Relaxed structures: Cmcm InPO4(010) on I4/mmm Sr4P2O(110)

3 cells of InPO4(010) on 2 of Sr4P2O(110), with [001] along [1-10]; the film is strained by +0.0% and −0.2% in the plane and −0.1% along its normal. The learned potential PET-MAD placed the film on the substrate, for up to three pairs of terminations. DFT then relaxed up to 6 Å on each side of the interface, with the rest of the substrate held and the rest of the film rigid, and the same atoms of each slab alone.

The interface (30 In, 134 O, 58 P and 56 Sr atoms), relaxed in r2SCAN+rVV10:
278
Lattice="6.7825 0 0 0 15.9474 0 0 0 57.6" pbc="T T F"
Sr 1.264 7.965 6.563
Sr 4.655 15.939 6.563
O 3.233 7.956 7.858
O 6.625 15.93 7.858
P 3.565 2.25 8.167
Sr 0.074 2.724 8.191
Sr 3.473 5.25 8.193
P 0.169 5.714 8.174
P 0.173 10.224 8.167
Sr 3.466 10.697 8.191
Sr 0.082 13.224 8.193
P 3.56 13.688 8.174
Sr 1.862 -0.001 9.346
Sr 5.254 7.973 9.346
Sr 1.859 7.972 9.82
Sr 5.25 15.945 9.82
O 3.376 -0.001 11.308
O 6.767 7.972 11.308
P 0.07 2.173 11.362
Sr 3.347 2.754 11.363
Sr 6.74 5.218 11.364
P 3.462 5.798 11.366
P 3.461 10.146 11.362
Sr 6.739 10.728 11.363
Sr 3.349 13.191 11.364
P 0.071 13.771 11.366
Sr 1.696 0 13.007
Sr 5.087 0 13.007
Sr 1.696 7.974 13.007
Sr 5.087 7.974 13.007
O 0 0 14.702
P 3.391 2.155 14.702
Sr 0 2.791 14.702
Sr 3.391 5.183 14.702
P 0 5.819 14.702
O 3.391 7.974 14.702
P 0 10.129 14.702
Sr 3.391 10.765 14.702
Sr 0 13.156 14.702
P 3.391 13.793 14.702
Sr 1.696 0 16.398
Sr 5.087 0 16.398
Sr 1.696 7.974 16.398
Sr 5.087 7.974 16.398
O 3.391 0 18.094
P 0 2.155 18.094
Sr 3.391 2.791 18.094
Sr 0 5.183 18.094
P 3.391 5.819 18.094
O 0 7.974 18.094
P 3.391 10.129 18.094
Sr 0 10.765 18.094
Sr 3.391 13.156 18.094
P 0 13.793 18.094
Sr 1.696 0 19.789
Sr 5.087 0 19.789
Sr 1.696 7.974 19.789
Sr 5.087 7.974 19.789
O 0 0 21.485
P 3.391 2.155 21.485
Sr 0 2.791 21.485
Sr 3.391 5.183 21.485
P 0 5.819 21.485
O 3.391 7.974 21.485
P 0 10.129 21.485
Sr 3.391 10.765 21.485
Sr 0 13.156 21.485
P 3.391 13.793 21.485
Sr 1.696 0 23.18
Sr 5.087 0 23.18
Sr 1.696 7.974 23.18
Sr 5.087 7.974 23.18
P 0.06 2.134 24.72
P 3.428 5.822 24.743
P 3.43 10.151 24.682
Sr 6.729 5.152 24.792
O 6.765 8.088 24.824
Sr 6.736 10.767 24.81
O 3.395 0.049 24.932
Sr 3.334 2.748 24.945
P 0.054 13.855 24.88
Sr 3.375 13.198 24.982
Sr 1.846 8.037 26.359
Sr 5.27 0.132 26.595
Sr 5.192 8.034 26.705
Sr 1.923 0.049 26.981
P 0.075 5.661 27.717
P 0.159 10.264 27.842
P 3.727 13.601 28.045
P 3.65 2.278 28.163
O 3.288 7.99 28.226
Sr 3.555 5.348 28.268
Sr 0.15 13.281 28.301
O 6.78 0.244 28.355
Sr 0.227 2.672 28.736
Sr 3.509 10.505 28.695
Sr 1.184 7.85 29.561
Sr 4.737 15.66 30.31
O 2.41 5.675 30.397
O 0.049 14.16 30.569
O 2.393 9.836 30.785
O 2.374 15.334 30.942
O 0.738 3.85 31.158
O 0.195 6.332 31.297
P 1.328 5.262 31.391
O 0.002 9.211 31.422
P 0.982 15.04 31.43
O 0.178 0.427 31.673
P 1.361 9.766 31.888
O 1.191 11.131 32.597
In 3.003 12.726 32.624
In 0.517 2.268 32.723
O 1.922 5.404 32.823
O 1.13 14.161 32.757
In 6.547 7.56 32.93
O 1.787 8.596 32.889
O 5.198 3.324 33.044
O 4.859 14.031 33.038
O 4.666 0.541 33.068
In 3.302 2.157 33.114
O 4.704 8.593 33.13
O 4.883 11.146 33.109
In 6.457 12.626 33.112
O 5.009 5.883 33.188
In 3.216 7.024 33.179
P 5.088 4.549 34.028
P 4.802 9.903 34.041
P 4.777 15.281 34.03
O 0.418 1.87 34.795
O 3.791 4.45 34.821
O 6.36 4.567 34.845
O 6.107 9.746 34.819
O 2.564 12.523 34.78
O 3.504 15.138 34.846
O 0.341 7.158 34.867
O 3.543 9.94 34.868
O 6.05 15.278 34.857
O 0.014 12.492 35.136
O 2.98 1.884 35.203
O 2.927 7.18 35.186
P 1.413 12.512 35.744
P 1.581 1.871 35.774
P 1.534 7.192 35.789
O 1.479 0.601 36.668
O 1.46 3.154 36.664
O 1.479 5.917 36.668
O 1.46 8.47 36.664
O 1.479 11.233 36.668
O 1.46 13.786 36.664
In 3.165 4.535 36.903
In 6.556 4.537 36.904
In 3.165 9.851 36.903
In 6.556 9.853 36.904
In 3.165 15.166 36.903
In 6.556 15.169 36.904
O 4.869 0.599 37.141
O 4.851 3.153 37.142
O 4.869 5.915 37.141
O 4.851 8.469 37.142
O 4.869 11.231 37.141
O 4.851 13.785 37.142
P 4.86 1.876 38.047
P 4.86 7.192 38.047
P 4.86 12.508 38.047
O 3.564 1.884 38.827
O 6.157 1.863 38.827
O 3.564 7.199 38.827
O 6.157 7.179 38.827
O 3.564 12.515 38.827
O 6.157 12.495 38.827
O 0.174 4.543 38.949
O 2.767 4.522 38.95
O 2.767 9.838 38.95
O 0.174 9.859 38.949
O 0.174 15.175 38.949
O 2.767 15.153 38.95
P 1.47 4.535 39.73
P 1.47 9.85 39.73
P 1.47 15.166 39.73
O 1.46 0.496 40.634
O 1.479 3.259 40.638
O 1.46 5.812 40.634
O 1.479 8.575 40.638
O 1.46 11.128 40.634
O 1.479 13.891 40.638
In 3.165 1.877 40.873
In 6.556 1.879 40.874
In 3.165 7.193 40.873
In 6.556 7.195 40.874
In 3.165 12.508 40.873
In 6.556 12.511 40.874
O 4.851 0.495 41.112
O 4.869 3.257 41.111
O 4.851 5.811 41.112
O 4.869 8.573 41.111
O 4.851 11.127 41.112
O 4.869 13.889 41.111
P 4.86 4.534 42.017
P 4.86 9.85 42.017
P 4.86 15.166 42.017
O 3.564 4.542 42.797
O 6.157 4.521 42.797
O 6.157 9.837 42.797
O 3.564 9.857 42.797
O 3.564 15.173 42.797
O 6.157 15.153 42.797
O 0.174 1.885 42.919
O 2.767 1.864 42.92
O 0.174 7.201 42.919
O 2.767 7.18 42.92
O 0.174 12.517 42.919
O 2.767 12.495 42.92
P 1.47 1.877 43.7
P 1.47 7.192 43.7
P 1.47 12.508 43.7
O 1.479 0.601 44.608
O 1.46 3.154 44.605
O 1.479 5.917 44.608
O 1.46 8.47 44.605
O 1.479 11.233 44.608
O 1.46 13.786 44.605
In 3.165 4.535 44.843
In 6.556 4.537 44.844
In 3.165 9.851 44.843
In 6.556 9.853 44.844
In 3.165 15.166 44.843
In 6.556 15.169 44.844
O 4.869 0.599 45.081
O 4.851 3.153 45.082
O 4.869 5.915 45.081
O 4.851 8.469 45.082
O 4.869 11.231 45.081
O 4.851 13.785 45.082
P 4.811 1.875 45.974
P 4.811 7.191 45.974
P 4.811 12.507 45.974
O 3.442 1.869 46.617
O 3.442 7.185 46.617
O 3.442 12.5 46.617
O 6.04 1.854 46.852
O 0.095 4.501 46.929
O 2.655 4.634 46.904
O 6.04 7.17 46.852
O 0.095 9.817 46.929
O 2.655 9.95 46.904
O 6.04 12.486 46.852
O 0.095 15.133 46.929
O 2.655 15.266 46.904
P 1.385 4.537 47.726
P 1.385 9.852 47.726
P 1.385 15.168 47.726
In 3.063 1.695 48.643
O 1.442 3.2 48.566
In 3.063 7.011 48.643
O 1.442 8.516 48.566
In 3.063 12.327 48.643
O 1.442 13.832 48.566
O 1.34 0.484 48.686
O 1.34 5.8 48.686
O 1.34 11.116 48.686
O 4.376 3.318 48.782
O 4.376 8.634 48.782
O 4.376 13.95 48.782
In 6.334 2.204 48.895
In 6.334 7.52 48.895
In 6.334 12.835 48.895
O 4.861 0.547 49.217
O 4.861 5.863 49.217
O 4.861 11.179 49.217
P 4.72 4.391 49.936
P 4.72 9.707 49.936
P 4.72 15.023 49.936
O 6.141 3.876 50.268
O 6.141 9.192 50.268
O 6.141 14.507 50.268
O 3.644 4.496 50.931
O 3.644 9.812 50.931
O 3.644 15.128 50.931

The strained slab of Cmcm InPO4(010) alone (30 In, 120 O and 30 P atoms), relaxed in r2SCAN+rVV10:
180
Lattice="6.7825 0 0 0 15.9474 0 0 0 33.6" pbc="T T F"
O 0.418 9.733 6.722
O 2.548 15.127 6.779
O 0.148 4.545 6.968
O 2.649 3.707 7.414
O 2.878 9.118 7.535
O 0.094 14.373 7.486
P 1.426 9.61 7.777
P 1.507 14.939 7.795
P 1.298 4.314 7.861
O 1.285 0.464 8.513
O 1.557 11.085 8.507
O 1.57 5.758 8.59
In 2.868 2.026 8.769
In 6.743 12.679 8.802
In 3.031 7.43 8.878
O 1.035 8.519 8.893
O 1.91 13.866 8.92
O 4.685 0.392 9.029
O 0.953 3.243 9.005
O 4.713 5.732 9.044
In 6.518 6.871 9.026
O 5.017 11.037 9.026
In 3.256 12.25 9.114
In 6.369 1.663 9.156
O 4.745 3.128 9.165
O 4.954 8.431 9.173
O 4.819 13.744 9.178
P 4.724 4.465 10.006
P 4.967 9.772 9.995
P 4.769 15.083 10.003
O 2.585 1.791 10.833
O 3.44 4.464 10.808
O 6.001 4.542 10.822
O 3.642 9.835 10.758
O 6.087 15.166 10.77
O 2.697 7.156 10.918
O 6.206 9.819 10.85
O 0.286 12.448 10.856
O 3.527 15.11 10.855
O 0.09 7.09 11.053
O 2.881 12.426 11.125
O 6.774 1.805 11.164
P 1.43 7.13 11.747
P 1.387 1.813 11.753
P 1.505 12.447 11.751
O 1.463 0.539 12.648
O 1.445 3.093 12.645
O 1.463 5.855 12.648
O 1.445 8.408 12.645
O 1.463 11.171 12.648
O 1.445 13.724 12.645
In 3.149 4.473 12.884
In 6.541 4.476 12.884
In 3.149 9.789 12.884
In 6.541 9.791 12.884
In 3.149 15.105 12.884
In 6.541 15.107 12.884
O 4.854 0.538 13.122
O 4.836 3.092 13.123
O 4.854 5.853 13.122
O 4.836 8.407 13.123
O 4.854 11.169 13.122
O 4.836 13.723 13.123
P 4.845 1.815 14.028
P 4.845 7.131 14.028
P 4.845 12.446 14.028
O 3.548 1.822 14.808
O 6.141 1.802 14.808
O 3.548 7.138 14.808
O 6.141 7.117 14.808
O 6.141 12.433 14.808
O 3.548 12.454 14.808
O 0.159 4.481 14.93
O 2.752 4.46 14.93
O 0.159 9.797 14.93
O 2.752 9.776 14.93
O 0.159 15.113 14.93
O 2.752 15.092 14.93
P 1.455 4.473 15.71
P 1.455 9.789 15.71
P 1.455 15.105 15.71
O 1.445 0.435 16.615
O 1.463 3.197 16.618
O 1.445 5.75 16.615
O 1.463 8.513 16.618
O 1.445 11.066 16.615
O 1.463 13.829 16.618
In 3.149 1.815 16.854
In 6.541 1.818 16.854
In 3.149 7.131 16.854
In 6.541 7.133 16.854
In 3.149 12.447 16.854
In 6.541 12.449 16.854
O 4.836 0.434 17.093
O 4.854 3.196 17.092
O 4.836 5.749 17.093
O 4.854 8.511 17.092
O 4.836 11.065 17.093
O 4.854 13.827 17.092
P 4.845 4.473 17.998
P 4.845 9.788 17.998
P 4.845 15.104 17.998
O 3.548 4.48 18.778
O 6.141 4.46 18.778
O 3.548 9.796 18.778
O 6.141 9.775 18.778
O 3.548 15.112 18.778
O 6.141 15.091 18.778
O 0.159 1.823 18.9
O 2.752 1.802 18.9
O 0.159 7.139 18.9
O 2.752 7.118 18.9
O 2.752 12.434 18.9
O 0.159 12.455 18.9
P 1.455 1.815 19.68
P 1.455 7.131 19.68
P 1.455 12.447 19.68
O 1.463 0.539 20.588
O 1.445 3.093 20.585
O 1.463 5.855 20.588
O 1.445 8.408 20.585
O 1.463 11.171 20.588
O 1.445 13.724 20.585
In 3.149 4.473 20.824
In 6.541 4.476 20.824
In 3.149 9.789 20.824
In 6.541 9.791 20.824
In 3.149 15.105 20.824
In 6.541 15.107 20.824
O 4.854 0.538 21.062
O 4.836 3.092 21.063
O 4.854 5.853 21.062
O 4.836 8.407 21.063
O 4.854 11.169 21.062
O 4.836 13.723 21.063
P 4.796 1.813 21.955
P 4.796 7.129 21.955
P 4.796 12.445 21.955
O 3.427 1.807 22.598
O 3.427 7.123 22.598
O 3.427 12.439 22.598
O 6.025 1.792 22.832
O 6.025 7.108 22.832
O 6.025 12.424 22.832
O 0.08 4.439 22.91
O 2.639 4.573 22.885
O 0.08 9.755 22.91
O 2.639 9.888 22.885
O 0.08 15.071 22.91
O 2.639 15.204 22.885
P 1.369 4.475 23.707
P 1.369 9.791 23.707
P 1.369 15.106 23.707
O 1.427 3.138 24.546
O 1.427 8.454 24.546
O 1.427 13.77 24.546
In 3.048 1.634 24.623
In 3.048 6.949 24.623
In 3.048 12.265 24.623
O 1.325 0.423 24.666
O 1.325 5.739 24.666
O 1.325 11.054 24.666
O 4.36 3.256 24.762
O 4.36 8.572 24.762
O 4.36 13.888 24.762
In 6.319 2.142 24.875
In 6.319 7.458 24.875
In 6.319 12.774 24.875
O 4.846 0.485 25.197
O 4.846 5.801 25.197
O 4.846 11.117 25.197
P 4.705 4.329 25.916
P 4.705 9.645 25.916
P 4.705 14.961 25.916
O 6.125 3.814 26.248
O 6.125 9.13 26.248
O 6.125 14.446 26.248
O 3.629 4.434 26.911
O 3.629 9.75 26.911
O 3.629 15.066 26.911
